Relaxed structures from a DFT study of these cases:
- tetrakis(dimethylamido)hafnium adsorbed on a full inhibitor layer of benzotriazole (bound by benzotriazole → C6H5N3*; 1.9 per nm²) on bare Ru(0001)
- the reaction [C6H4N3]H* + Hf(NMe2)4 → [C6H4N3]Hf(NMe2)3* + HNMe2 (Hf(NMe2)4 = tetrakis(dimethylamido)hafnium) at a full inhibitor layer of benzotriazole (bound by benzotriazole → C6H5N3*; 1.9 per nm²) on bare Ru(0001)
- the reaction Hf(NMe2)4 → Hf(NMe2)3* + NMe2* (Hf(NMe2)4 = tetrakis(dimethylamido)hafnium) at a full inhibitor layer of benzotriazole (bound by benzotriazole → C6H5N3*; 1.9 per nm²) on bare Ru(0001)
- the reaction Hf(NMe2)4 → C8H23HfN4* + H* (by C-H scission; Hf(NMe2)4 = tetrakis(dimethylamido)hafnium) at a full inhibitor layer of benzotriazole (bound by benzotriazole → C6H5N3*; 1.9 per nm²) on bare Ru(0001)
- tetrakis(dimethylamido)hafnium adsorbed on a full inhibitor layer of benzotriazole (bound by benzotriazole → C6H5N3*; 1.9 per nm²), less one molecule per cell, on bare Ru(0001)
- the reaction Hf(NMe2)4 → C8H23HfN4* + H* (by C-H scission; Hf(NMe2)4 = tetrakis(dimethylamido)hafnium) at a full inhibitor layer of benzotriazole (bound by benzotriazole → C6H5N3*; 1.9 per nm²), less one molecule per cell, on bare Ru(0001)

They can include metastable forms and reference structures, such as a clean host or a free molecule. Learned potentials proposed many of the starting structures, and made any amorphous part.

A slab (C20H34HfN10Ru100), relaxed in r2SCAN+rVV10 with the first 50 atoms held:
165
Lattice="13.485 0 0 -6.7425 11.6784 0 0 0 27.5" pbc="T T F"
Ru 0 1.557 6
Ru 2.697 1.557 6
Ru 5.394 1.557 6
Ru 8.091 1.557 6
Ru 10.788 1.557 6
Ru -1.349 3.893 6
Ru 1.348 3.893 6
Ru 4.045 3.893 6
Ru 6.742 3.893 6
Ru 9.439 3.893 6
Ru -2.697 6.229 6
Ru 0 6.229 6
Ru 2.697 6.229 6
Ru 5.394 6.229 6
Ru 8.091 6.229 6
Ru -4.046 8.564 6
Ru -1.349 8.564 6
Ru 1.348 8.564 6
Ru 4.045 8.564 6
Ru 6.742 8.564 6
Ru -5.394 10.9 6
Ru -2.697 10.9 6
Ru 0 10.9 6
Ru 2.697 10.9 6
Ru 5.394 10.9 6
Ru 1.348 0.779 8.126
Ru 4.045 0.779 8.126
Ru 6.742 0.779 8.126
Ru 9.439 0.779 8.126
Ru 12.136 0.779 8.126
Ru 0 3.114 8.126
Ru 2.697 3.114 8.126
Ru 5.394 3.114 8.126
Ru 8.091 3.114 8.126
Ru 10.788 3.114 8.126
Ru -1.349 5.45 8.126
Ru 1.348 5.45 8.126
Ru 4.045 5.45 8.126
Ru 6.742 5.45 8.126
Ru 9.439 5.45 8.126
Ru -2.697 7.786 8.126
Ru 0 7.786 8.126
Ru 2.697 7.786 8.126
Ru 5.394 7.786 8.126
Ru 8.091 7.786 8.126
Ru -4.046 10.121 8.126
Ru -1.349 10.121 8.126
Ru 1.348 10.121 8.126
Ru 4.045 10.121 8.126
Ru 6.742 10.121 8.126
Ru 10.794 1.559 10.229
Ru -1.311 3.905 10.208
Ru 9.43 3.872 10.238
Ru -2.667 6.232 10.243
Ru 2.707 6.22 10.233
Ru 8.067 6.247 10.212
Ru 1.349 8.529 10.214
Ru -4.047 8.56 10.239
Ru 4.072 8.573 10.207
Ru -5.379 10.906 10.242
Ru -0.03 10.924 10.231
Ru 2.742 10.916 10.216
Ru 0.027 1.591 10.27
Ru 2.69 1.575 10.263
Ru 5.401 1.562 10.255
Ru 8.075 1.565 10.276
Ru 1.351 3.865 10.275
Ru 4.045 3.878 10.252
Ru 6.733 3.888 10.258
Ru -0.004 6.221 10.268
Ru 5.4 6.253 10.274
Ru -1.364 8.57 10.252
Ru 6.738 8.559 10.263
Ru -2.695 10.899 10.251
Ru 5.399 10.889 10.251
Ru 9.407 5.473 12.243
Ru 1.367 10.127 12.187
Ru 4.061 0.761 12.299
Ru 9.48 0.766 12.285
Ru 12.16 0.767 12.264
Ru 5.414 3.089 12.293
Ru 10.784 3.066 12.271
Ru 4.065 5.433 12.254
Ru 1.378 5.472 12.273
Ru 2.663 7.747 12.285
Ru 0.028 7.824 12.341
Ru 8.021 7.803 12.324
Ru 6.763 10.126 12.276
Ru -4.024 10.202 12.341
Ru 6.793 0.743 12.389
Ru 1.295 0.763 12.385
Ru 0.06 3.079 12.438
Ru 8.085 3.111 12.447
Ru 2.725 3.194 12.444
Ru 6.748 5.475 12.355
Ru -2.684 7.737 12.37
Ru 5.39 7.798 12.404
Ru -1.314 10.151 12.396
Ru -1.353 5.569 12.46
Ru 4.048 10.244 12.469
H -4.029 8.664 13.275
N -1.326 3.919 13.55
N 3.93 8.638 13.618
N 3.036 11.285 14.024
N -2.418 6.443 14.082
C 1.794 10.613 14.244
C -3.916 11.288 14.179
H 3.618 0.418 14.261
N 11.152 3.395 14.317
C 9.996 4.163 14.339
C 9.916 5.612 14.294
C 8.588 6.18 14.345
N 2.815 8.274 14.334
C 1.716 9.178 14.308
C 0.411 8.5 14.426
C 0.582 11.459 14.377
N 1.553 0.228 14.485
C 8.798 3.36 14.548
H 1.663 5.383 14.512
C 7.384 5.395 14.506
C -0.762 9.348 14.547
H 7.235 10.052 14.48
C -0.682 10.759 14.537
N 2.925 3.664 14.606
C 7.531 3.965 14.612
H 3.405 5.745 14.589
H 8.523 7.246 14.575
H 4.97 4.058 14.656
H 4.553 2.35 14.945
H 8.963 2.365 14.943
C 2.623 5.052 14.948
H -1.889 6.669 14.922
H -1.67 8.9 14.935
H -3.605 10.541 14.922
H 3.537 11.595 14.854
H 7.458 0.686 14.974
H 6.72 3.378 15.015
H 6.544 5.871 15.004
H 0.427 7.582 15.014
H -1.49 11.313 14.994
Hf 1.389 2.272 15.099
C 4.253 3.381 15.145
C -6.138 10.982 15.084
H 6.36 11.444 15.163
H -0.095 5.114 15.624
H 2.55 5.192 16.038
H -5.796 10.671 16.081
N -0.136 3.086 16.177
H 4.291 3.559 16.227
C -0.502 4.463 16.4
H -1.595 4.59 16.393
H -3.535 11.54 16.548
H 11.532 2.238 16.824
N 2.346 1.754 16.891
H -0.533 1.179 16.978
C -0.878 2.213 17.06
C 3.253 0.689 17.25
H 4.304 1.03 17.299
H -0.146 4.825 17.38
H 1.687 3.561 17.772
C 2.329 2.707 17.988
H -0.756 2.506 18.115
H 3.015 0.29 18.249
H 3.339 3.092 18.211
H 1.968 2.24 18.918

A slab (C20H34HfN10Ru100), relaxed in r2SCAN+rVV10 with the first 50 atoms held:
165
Lattice="13.485 0 0 -6.7425 11.6784 0 0 0 27.5" pbc="T T F"
Ru 0 1.557 6
Ru 2.697 1.557 6
Ru 5.394 1.557 6
Ru 8.091 1.557 6
Ru 10.788 1.557 6
Ru -1.349 3.893 6
Ru 1.348 3.893 6
Ru 4.045 3.893 6
Ru 6.742 3.893 6
Ru 9.439 3.893 6
Ru -2.697 6.229 6
Ru 0 6.229 6
Ru 2.697 6.229 6
Ru 5.394 6.229 6
Ru 8.091 6.229 6
Ru -4.046 8.564 6
Ru -1.349 8.564 6
Ru 1.348 8.564 6
Ru 4.045 8.564 6
Ru 6.742 8.564 6
Ru -5.394 10.9 6
Ru -2.697 10.9 6
Ru 0 10.9 6
Ru 2.697 10.9 6
Ru 5.394 10.9 6
Ru 1.348 0.779 8.126
Ru 4.045 0.779 8.126
Ru 6.742 0.779 8.126
Ru 9.439 0.779 8.126
Ru 12.136 0.779 8.126
Ru 0 3.114 8.126
Ru 2.697 3.114 8.126
Ru 5.394 3.114 8.126
Ru 8.091 3.114 8.126
Ru 10.788 3.114 8.126
Ru -1.349 5.45 8.126
Ru 1.348 5.45 8.126
Ru 4.045 5.45 8.126
Ru 6.742 5.45 8.126
Ru 9.439 5.45 8.126
Ru -2.697 7.786 8.126
Ru 0 7.786 8.126
Ru 2.697 7.786 8.126
Ru 5.394 7.786 8.126
Ru 8.091 7.786 8.126
Ru -4.046 10.121 8.126
Ru -1.349 10.121 8.126
Ru 1.348 10.121 8.126
Ru 4.045 10.121 8.126
Ru 6.742 10.121 8.126
Ru 10.795 1.56 10.231
Ru -1.312 3.905 10.207
Ru 4.043 3.878 10.249
Ru 9.433 3.871 10.237
Ru -2.667 6.231 10.239
Ru 2.707 6.22 10.231
Ru 8.065 6.237 10.201
Ru 1.348 8.533 10.213
Ru -4.046 8.562 10.238
Ru -1.366 8.576 10.25
Ru 4.075 8.574 10.208
Ru -0.032 10.924 10.232
Ru 2.742 10.916 10.217
Ru 5.399 10.892 10.247
Ru 0.028 1.591 10.275
Ru 2.69 1.573 10.268
Ru 5.398 1.558 10.256
Ru 8.075 1.566 10.279
Ru 1.349 3.864 10.276
Ru 6.734 3.888 10.258
Ru -0.002 6.223 10.266
Ru 5.402 6.251 10.271
Ru 6.74 8.557 10.265
Ru -5.377 10.905 10.258
Ru -2.7 10.9 10.254
Ru 4.068 5.437 12.249
Ru 9.411 5.482 12.239
Ru 1.365 10.13 12.19
Ru 4.057 0.763 12.306
Ru 9.481 0.77 12.288
Ru 12.162 0.762 12.267
Ru 5.411 3.087 12.29
Ru 10.784 3.069 12.274
Ru 1.375 5.474 12.271
Ru 6.741 5.477 12.349
Ru -2.696 7.756 12.326
Ru 0.028 7.828 12.338
Ru 2.661 7.75 12.282
Ru 8.053 7.793 12.313
Ru 6.749 10.125 12.284
Ru 6.789 0.749 12.39
Ru 1.295 0.777 12.399
Ru 0.057 3.083 12.441
Ru 8.087 3.121 12.439
Ru 2.727 3.204 12.446
Ru 5.368 7.799 12.401
Ru -1.323 10.144 12.402
Ru -4.025 10.18 12.373
Ru -1.358 5.58 12.452
Ru 4.047 10.244 12.473
H -5.325 9.287 13.327
N -1.334 3.937 13.548
N 3.922 8.64 13.627
N 3.035 11.286 14.027
N -2.419 6.489 14.068
C 1.791 10.617 14.247
C -3.917 11.326 14.186
H 3.638 0.431 14.275
N 11.143 3.426 14.321
C 9.993 4.205 14.341
C 9.923 5.654 14.287
C 8.602 6.236 14.32
N 2.803 8.276 14.333
C 1.707 9.183 14.308
C 0.4 8.508 14.422
C 0.584 11.464 14.38
N 1.575 0.295 14.512
H 1.668 5.437 14.491
C 7.389 5.464 14.492
H 8.561 7.309 14.532
C -0.772 9.361 14.543
C -0.683 10.771 14.54
C 8.787 3.415 14.551
N 2.928 3.715 14.601
C 7.527 4.035 14.613
H 3.408 5.797 14.598
H 4.967 4.127 14.685
H 7.103 10.218 14.696
H 4.563 2.411 14.947
H 8.94 2.42 14.95
C 2.621 5.103 14.942
H -1.877 6.706 14.903
H -1.681 8.918 14.933
H -3.621 10.548 14.905
H 3.542 11.589 14.855
H 7.46 0.7 14.96
H 6.71 3.457 15.015
H 6.551 5.949 14.985
H 0.414 7.59 15.009
H -1.488 11.331 14.993
Hf 1.394 2.335 15.113
C 4.252 3.438 15.156
C -6.124 11.146 15.234
H 13.164 0.017 15.362
H -0.096 5.152 15.545
H 2.527 5.237 16.031
N -0.129 3.152 16.2
H 4.271 3.601 16.241
H -5.724 10.875 16.219
C -0.488 4.542 16.36
H -1.58 4.672 16.368
H 3.355 0.03 16.475
N 2.356 1.836 16.906
H 11.539 2.333 16.886
H -0.514 1.307 17.14
C -0.874 2.338 17.136
C 3.321 0.81 17.23
H 4.343 1.217 17.336
H -0.112 4.951 17.314
H 1.6 3.569 17.853
C 2.299 2.753 18.034
H 3.081 0.33 18.192
H -0.772 2.714 18.165
H 3.287 3.192 18.253
H 1.985 2.233 18.953
